Relaxed structures from a DFT study of Cl on O's site in amorphous In-Ga oxide (In:Ga = 1:2)

They can include metastable forms and reference structures, such as a clean host or a free molecule. Learned potentials proposed many of the starting structures, and made any amorphous part.

A periodic cell (ClGa48In24O107, charge -1), relaxed in r2SCAN:
180
Lattice="13.1035 0 0 0 13.1035 0 0 0 13.1035" pbc="T T T"
O 5.591 1.216 0.096
In 9.735 9.87 0.207
Ga 4.528 6.166 0.263
Ga 1.401 7.476 0.342
O 1.482 10.733 0.679
O 6.42 6.474 0.907
O 8.754 8.055 0.953
Ga 3.122 1.231 1.06
Cl 3.513 8.306 1.07
O 10.622 0.747 1.185
O 8.511 2.769 1.245
O 5.911 3.544 1.195
O 6.241 9.499 1.181
In 7.729 4.778 1.324
O 11.565 10.306 1.313
Ga 4.629 10.357 1.429
Ga 11.686 5.253 1.536
Ga 0.421 3.088 1.584
In 6.849 1.581 1.659
O 11.634 3.321 1.72
O 9.15 11.224 1.748
Ga 7.085 7.984 1.759
O 9.717 5.403 1.852
Ga 10.112 2.379 2.045
O 4.134 5.531 2.025
O 1.614 1.811 2.076
O 0.461 4.791 2.315
In 10.989 12.026 2.335
Ga 0.445 7.767 2.453
O 6.81 12.786 2.531
O 4.096 0.874 2.56
O 11.88 6.851 2.556
In 1.443 11.089 2.731
Ga 5.087 4.007 2.806
O 3.613 10.474 2.91
Ga 8.115 11.686 3.139
In 9.854 6.915 3.242
Ga 3.522 6.709 3.337
O 12.763 12.379 3.256
O 7.724 7.61 3.45
O 0.342 9.36 3.397
O 6.783 4.848 3.474
O 1.724 6.86 3.596
Ga 2.752 1.522 3.743
O 6.355 2.257 3.681
O 3.646 3.282 3.737
O 4.808 8.035 3.717
O 9.537 2.373 3.813
O 2.119 12.649 3.944
In 5.541 0.311 4.117
Ga 0.57 5.412 4.117
O 7.392 10.368 4.19
O 9.672 12.348 4.159
O 10.059 8.66 4.365
Ga 4.367 9.673 4.543
In 6.21 6.597 4.658
Ga 0.344 0.06 4.794
O 1.242 1.763 4.819
In 7.768 3.337 4.768
O 4.308 5.765 4.769
O 12.376 4.089 4.906
Ga 8.287 8.907 4.949
In 12.044 9.039 4.905
O 4.934 11.498 4.933
O 9.869 5.64 5.055
O 12.639 6.713 5.199
O 3.932 0.947 5.389
In 10.087 1.107 5.351
Ga 3.554 4.211 5.354
O 1.752 4.579 5.409
O 7.118 12.897 5.502
O 2.867 9.88 5.679
O 11.576 10.922 5.748
Ga 0.597 3.148 5.774
Ga 9.862 11.406 5.849
In 3.011 12.062 5.81
O 12.089 0.955 5.902
Ga 6.549 11.084 5.865
O 7.606 7.478 6.002
O 5.713 9.306 5.97
Ga 11.424 5.16 6.079
O 0.948 12.193 6.256
O 8.572 2.206 6.414
O 7.309 4.836 6.357
Ga 8.726 6.058 6.438
O 8.648 10.15 6.421
O 4.696 3.531 6.572
O 12.897 8.903 6.785
Ga 0.318 7.178 6.871
O 9.471 12.827 6.934
Ga 4.514 1.733 6.95
Ga 7.643 0.442 7.194
O 2.126 7.456 7.221
O 10.596 4.015 7.372
O 5.115 6.535 7.415
Ga 2.639 9.271 7.38
Ga 5.774 8.339 7.53
In 12.907 10.95 7.464
O 0.453 2.818 7.564
O 12.555 5.735 7.61
Ga 12.659 1.218 7.714
O 6.744 11.442 7.741
O 5.983 1.107 7.834
O 3.601 12.175 7.798
Ga 6.237 5.031 7.889
O 9.748 6.411 7.853
Ga 9.536 2.627 8.107
Ga 3.368 6.418 8.09
O 3.162 1.712 8.231
O 2.634 4.763 8.176
Ga 8.252 10.266 8.324
O 4.191 9.002 8.398
O 11.043 1.522 8.499
O 1.527 10.188 8.507
O 7.195 8.748 8.558
O 0.613 0 8.733
O 8.388 1.25 8.841
In 0.62 4.496 8.91
O 11.548 11.52 8.937
Ga 2.563 0.143 9.019
Ga 10.578 5.033 9.04
O 9.734 9.234 9.006
O 5.709 3.783 9.08
In 5.097 11.448 9.104
O 7.166 5.998 9.22
In 3.718 3.35 9.358
In 8.74 7.46 9.377
In 10.171 13.066 9.52
O 9.208 3.796 9.592
O 8.737 11.552 9.589
In 6.569 1.859 9.798
O 3.503 6.838 9.901
O 12.501 8.961 9.907
Ga 11.004 10.081 9.986
O 12.027 4.082 10.054
O 0.707 6.265 10.207
Ga 1.081 9.656 10.232
O 10.35 6.329 10.387
Ga 4.141 8.584 10.438
O 3.448 12.226 10.364
O 5.468 9.91 10.469
O 6.311 12.781 10.543
Ga 0.264 13.093 10.625
O 1.601 1.266 10.656
O 2.191 4.014 10.676
O 4.642 2.057 10.835
Ga 2.31 5.886 10.98
O 2.692 9.531 11.128
O 11.727 0.458 11.18
In 6.524 5.968 11.17
In 12.139 7.159 11.161
O 0.816 11.374 11.229
Ga 7.924 12.068 11.165
Ga 8.832 3.603 11.413
O 7.886 7.689 11.378
O 9.077 0.362 11.495
O 7.138 2.945 11.525
O 10.967 10.716 11.717
In 4.651 0.027 11.839
O 5.141 7.582 11.838
Ga 1.942 2.581 11.873
Ga 11.995 3.844 11.885
O 5.009 4.863 12.065
In 6.51 9.239 12.113
O 10.398 2.87 12.15
O 0.507 8.416 12.155
O 8.424 5.241 12.348
O 7.993 10.643 12.272
Ga 2.575 11.248 12.281
O 10.69 8.066 12.406
Ga 10.499 0.989 12.451
Ga 5.239 2.994 12.477
Ga 9.245 6.977 12.5
O 2.574 6.2 12.736
O 0.345 2.98 12.766
O 11.977 5.455 12.797
In 12.761 10.265 12.789
O 2.735 0.012 12.87
O 4.413 11.098 12.898
O 3.31 2.756 13.098

A periodic cell (ClGa48In24O107, charge -1), relaxed in HSE06:
180
Lattice="13.1035 0 0 0 13.1035 0 0 0 13.1035" pbc="T T T"
O 5.61 1.221 0.096
Ga 4.54 6.178 0.25
In 9.736 9.891 0.19
Ga 1.393 7.462 0.351
O 1.459 10.757 0.689
O 6.426 6.465 0.922
O 8.715 8.103 0.866
Ga 3.116 1.239 1.073
Cl 3.501 8.306 1.063
O 6.22 9.488 1.149
O 10.619 0.753 1.174
O 5.918 3.546 1.204
O 8.5 2.772 1.266
In 7.734 4.781 1.32
O 11.557 10.34 1.287
Ga 4.614 10.344 1.415
Ga 11.672 5.258 1.539
Ga 0.414 3.098 1.59
In 6.837 1.589 1.676
O 11.626 3.327 1.725
Ga 7.096 7.992 1.731
O 9.156 11.229 1.751
O 9.701 5.424 1.868
Ga 10.108 2.38 2.042
O 4.131 5.548 2.01
O 1.616 1.83 2.087
O 0.445 4.789 2.331
In 10.99 12.04 2.322
Ga 0.437 7.751 2.471
O 6.821 12.796 2.546
O 4.09 0.862 2.567
O 11.867 6.845 2.565
In 1.435 11.082 2.737
Ga 5.082 4.047 2.788
O 3.608 10.465 2.902
Ga 8.122 11.689 3.14
Ga 3.521 6.716 3.327
In 9.87 6.874 3.306
O 12.754 12.375 3.264
O 7.746 7.623 3.415
O 0.329 9.356 3.397
O 6.785 4.843 3.479
O 1.728 6.851 3.6
O 6.384 2.229 3.7
O 3.678 3.278 3.726
O 4.8 8.039 3.701
Ga 2.765 1.518 3.751
O 9.551 2.379 3.816
O 2.113 12.631 3.951
In 5.548 0.299 4.125
Ga 0.577 5.401 4.129
O 7.413 10.377 4.206
O 9.676 12.358 4.155
O 10.067 8.633 4.386
Ga 4.361 9.672 4.537
In 6.22 6.626 4.604
O 4.337 5.765 4.739
Ga 0.351 0.054 4.797
O 1.262 1.75 4.833
In 7.768 3.333 4.763
O 12.4 4.078 4.932
In 12.036 9.06 4.901
O 4.931 11.488 4.934
Ga 8.297 8.91 4.953
O 9.886 5.615 5.081
O 12.65 6.697 5.198
In 10.115 1.116 5.337
Ga 3.579 4.216 5.331
O 3.942 0.934 5.391
O 1.776 4.564 5.397
O 7.1 12.881 5.531
O 2.874 9.881 5.685
Ga 0.627 3.14 5.784
O 11.553 10.918 5.753
Ga 9.843 11.42 5.848
In 3.009 12.056 5.814
O 12.101 0.961 5.906
O 5.713 9.271 5.946
Ga 6.533 11.071 5.882
O 7.622 7.447 5.951
Ga 11.443 5.145 6.098
O 0.944 12.182 6.257
O 8.598 2.215 6.401
O 7.322 4.805 6.377
Ga 8.72 6.035 6.442
O 8.653 10.15 6.43
O 4.681 3.527 6.567
O 12.886 8.902 6.766
Ga 4.519 1.735 6.949
Ga 0.317 7.182 6.858
O 9.472 12.856 6.907
Ga 7.673 0.531 7.152
O 2.118 7.458 7.231
O 10.615 4.013 7.394
O 5.102 6.529 7.44
Ga 2.634 9.27 7.38
In 12.895 10.944 7.446
Ga 5.747 8.344 7.529
O 0.457 2.824 7.572
O 12.566 5.743 7.613
Ga 12.663 1.227 7.72
O 6.001 1.118 7.818
O 6.676 11.342 7.755
O 3.591 12.17 7.8
Ga 6.229 5.025 7.89
O 9.738 6.397 7.854
Ga 9.558 2.63 8.125
Ga 3.359 6.427 8.111
O 3.18 1.709 8.239
O 2.622 4.775 8.214
Ga 8.224 10.247 8.326
O 4.176 8.995 8.4
O 11.046 1.504 8.503
O 7.197 8.702 8.528
O 1.508 10.188 8.489
O 0.619 0.02 8.744
O 8.388 1.274 8.832
In 0.612 4.506 8.917
O 11.54 11.505 8.917
Ga 2.566 0.144 9.013
O 9.704 9.233 9.043
O 5.688 3.767 9.061
Ga 10.582 5.036 9.052
In 5.078 11.442 9.12
O 7.167 5.966 9.23
In 3.709 3.345 9.365
In 8.733 7.443 9.362
In 10.173 13.052 9.512
O 9.228 3.799 9.602
O 8.713 11.573 9.55
In 6.562 1.859 9.788
O 3.479 6.855 9.917
O 12.516 8.969 9.922
Ga 11.008 10.07 9.977
O 12.033 4.083 10.062
O 0.69 6.246 10.236
Ga 1.083 9.694 10.22
O 10.361 6.343 10.379
O 3.456 12.248 10.361
Ga 4.127 8.585 10.463
O 5.46 9.893 10.476
O 6.299 12.784 10.547
Ga 0.273 0.007 10.634
O 1.602 1.278 10.674
O 2.206 4.015 10.691
O 4.652 2.061 10.839
Ga 2.301 5.882 10.987
O 2.679 9.547 11.126
Ga 7.918 12.072 11.139
O 11.73 0.451 11.179
In 6.526 5.964 11.166
In 12.139 7.171 11.168
O 0.818 11.389 11.236
O 7.875 7.675 11.345
Ga 8.833 3.607 11.412
O 9.094 0.343 11.473
O 7.146 2.942 11.506
O 10.977 10.704 11.705
In 4.645 0.043 11.846
O 5.147 7.574 11.846
Ga 1.945 2.59 11.886
Ga 11.994 3.849 11.892
O 10.397 2.868 12.149
O 5.035 4.862 12.074
In 6.534 9.226 12.095
O 0.497 8.412 12.179
O 7.996 10.645 12.242
O 8.429 5.246 12.347
Ga 2.561 11.267 12.305
Ga 10.499 0.989 12.438
O 10.691 8.067 12.398
Ga 5.251 2.991 12.477
Ga 9.239 6.992 12.472
O 2.579 6.207 12.736
O 0.348 2.995 12.775
O 11.965 5.451 12.807
In 12.76 10.256 12.783
O 2.738 0.029 12.876
O 4.386 11.12 12.907
O 3.319 2.749 13.101

A periodic cell (Ga48In24O108), relaxed in r2SCAN:
180
Lattice="13.1035 0 0 0 13.1035 0 0 0 13.1035" pbc="T T T"
O 5.448 1.193 0.104
In 9.612 9.847 0.185
O 0.447 8.182 0.329
O 8.293 8.187 0.32
O 6.469 6.452 0.848
O 1.083 11.068 0.813
O 8.549 2.691 0.931
O 10.641 0.519 1.119
Ga 3.414 1.476 1.072
O 5.921 3.541 1.098
O 6.029 9.496 1.056
O 3.284 8.362 1.249
In 7.747 4.806 1.251
Ga 4.271 9.957 1.339
O 11.428 10.081 1.331
In 6.824 1.615 1.645
Ga 0.478 3.059 1.646
O 11.667 3.196 1.602
Ga 11.651 5.169 1.574
Ga 6.951 8.04 1.668
Ga 10.143 2.219 1.827
O 4.136 5.676 1.752
O 9.097 11.123 1.775
O 9.725 5.337 1.899
O 1.814 1.937 2.081
Ga 0.228 7.97 2.224
O 0.315 4.733 2.41
In 10.994 11.85 2.374
O 11.844 6.854 2.487
O 6.842 12.824 2.514
O 4.221 1.004 2.609
Ga 5.029 4.261 2.606
Ga 3.464 7.068 2.819
O 3.418 10.481 2.895
In 1.375 11.164 2.89
O 1.613 6.994 3.092
Ga 8.076 11.677 3.137
O 6.749 4.933 3.226
O 7.807 7.679 3.259
O 0.2 9.452 3.329
O 12.718 12.467 3.284
In 9.851 6.727 3.42
O 4.87 8.229 3.455
O 9.615 2.284 3.598
Ga 2.8 1.661 3.744
O 6.632 2.256 3.68
O 3.765 3.414 3.681
O 2.123 12.846 3.923
Ga 0.507 5.679 4.047
In 5.634 0.417 4.127
O 9.661 12.309 4.141
O 7.41 10.39 4.266
In 6.166 6.673 4.406
O 10.078 8.549 4.394
In 8.033 3.547 4.536
O 4.191 6.029 4.452
Ga 4.306 9.749 4.457
Ga 0.367 0.244 4.756
O 1.215 1.992 4.777
Ga 8.328 8.907 4.934
O 4.919 11.576 4.851
O 9.471 5.266 4.965
In 12.039 9.047 4.972
O 12.212 4.41 5.114
In 10.125 1.111 5.215
Ga 3.526 4.501 5.161
O 12.757 6.987 5.153
O 3.968 1.093 5.347
O 1.709 4.796 5.285
O 7.119 12.883 5.544
Ga 0.519 3.397 5.724
O 2.822 9.973 5.656
O 11.574 10.956 5.739
In 3.032 12.17 5.749
O 12.095 1.057 5.857
O 7.013 4.868 5.908
O 7.463 7.512 5.866
O 5.573 9.348 5.926
Ga 6.463 11.092 5.87
Ga 9.847 11.418 5.85
O 0.956 12.249 6.147
O 8.71 2.307 6.345
Ga 11.229 5.359 6.42
Ga 8.459 5.997 6.459
O 8.747 10.09 6.461
O 4.565 3.803 6.553
Ga 4.501 1.946 6.861
Ga 0.362 7.267 6.88
O 12.875 8.982 6.915
O 9.525 12.89 6.891
Ga 7.717 0.676 7.036
O 10.031 6.72 7.108
O 2.167 7.547 7.22
O 5.074 6.573 7.373
Ga 5.825 8.325 7.419
Ga 2.703 9.344 7.357
In 12.952 11.052 7.407
O 0.436 2.94 7.514
Ga 6.014 4.904 7.45
Ga 12.676 1.333 7.643
O 6.055 1.412 7.668
O 10.518 4.14 7.711
O 12.686 5.817 7.654
O 6.655 11.265 7.748
O 3.603 12.246 7.73
Ga 9.518 2.626 8.143
Ga 3.361 6.462 8.077
O 3.223 1.838 8.189
O 2.614 4.821 8.227
O 7.683 5.692 8.325
Ga 8.249 10.194 8.304
O 4.24 9.079 8.406
O 11.063 1.551 8.485
O 7.27 8.617 8.484
O 1.571 10.229 8.548
O 0.62 0.036 8.588
O 8.373 1.243 8.776
In 0.639 4.528 8.95
Ga 2.642 0.253 8.967
In 8.975 7.307 8.993
In 5 11.286 9.042
O 11.683 11.405 9.039
O 5.761 4.039 9.076
O 9.795 9.182 9.128
In 3.755 3.44 9.392
In 10.213 13.004 9.36
Ga 10.668 4.652 9.498
O 8.768 11.536 9.478
In 6.539 1.724 9.746
O 9.2 3.594 9.916
O 3.56 6.796 9.88
Ga 11.029 10.043 10.127
O 12.196 3.89 10.232
O 10.485 6.307 10.196
Ga 1.2 9.848 10.263
O 3.499 12.275 10.27
O 0.706 6.294 10.362
O 1.616 1.277 10.498
In 6.933 5.156 10.549
Ga 4.162 8.494 10.489
O 6.32 12.759 10.506
Ga 0.287 13.092 10.456
O 5.373 9.902 10.588
O 2.186 3.966 10.699
O 12.661 9.091 10.723
O 4.661 2.051 10.754
O 7.771 7.149 10.874
O 11.747 0.334 11.038
Ga 2.368 5.818 10.97
Ga 7.942 12.027 11.057
O 2.464 8.992 11.306
O 0.942 11.471 11.278
O 9.067 0.347 11.413
O 7.098 2.951 11.421
In 12.173 6.963 11.441
Ga 8.891 3.21 11.804
O 5.212 4.868 11.807
O 10.86 10.797 11.808
In 4.674 12.963 11.84
Ga 2.054 2.417 11.882
O 4.989 7.726 12.011
In 6.64 8.993 12.028
Ga 12.113 3.608 12.064
O 7.955 10.575 12.104
O 10.565 2.581 12.238
Ga 9.086 6.881 12.198
O 8.568 5.05 12.333
O 10.58 7.925 12.347
Ga 10.578 0.672 12.39
Ga 5.24 3.028 12.39
O 2.761 6.287 12.648
Ga 2.229 11.77 12.7
O 2.671 0.452 12.805
O 0.493 2.83 12.837
O 11.945 5.29 12.821
In 12.644 10.129 12.801
Ga 2.236 8.018 12.932
O 3.406 2.966 13.047
O 3.942 11.172 13.034
Ga 4.745 6.181 13.094
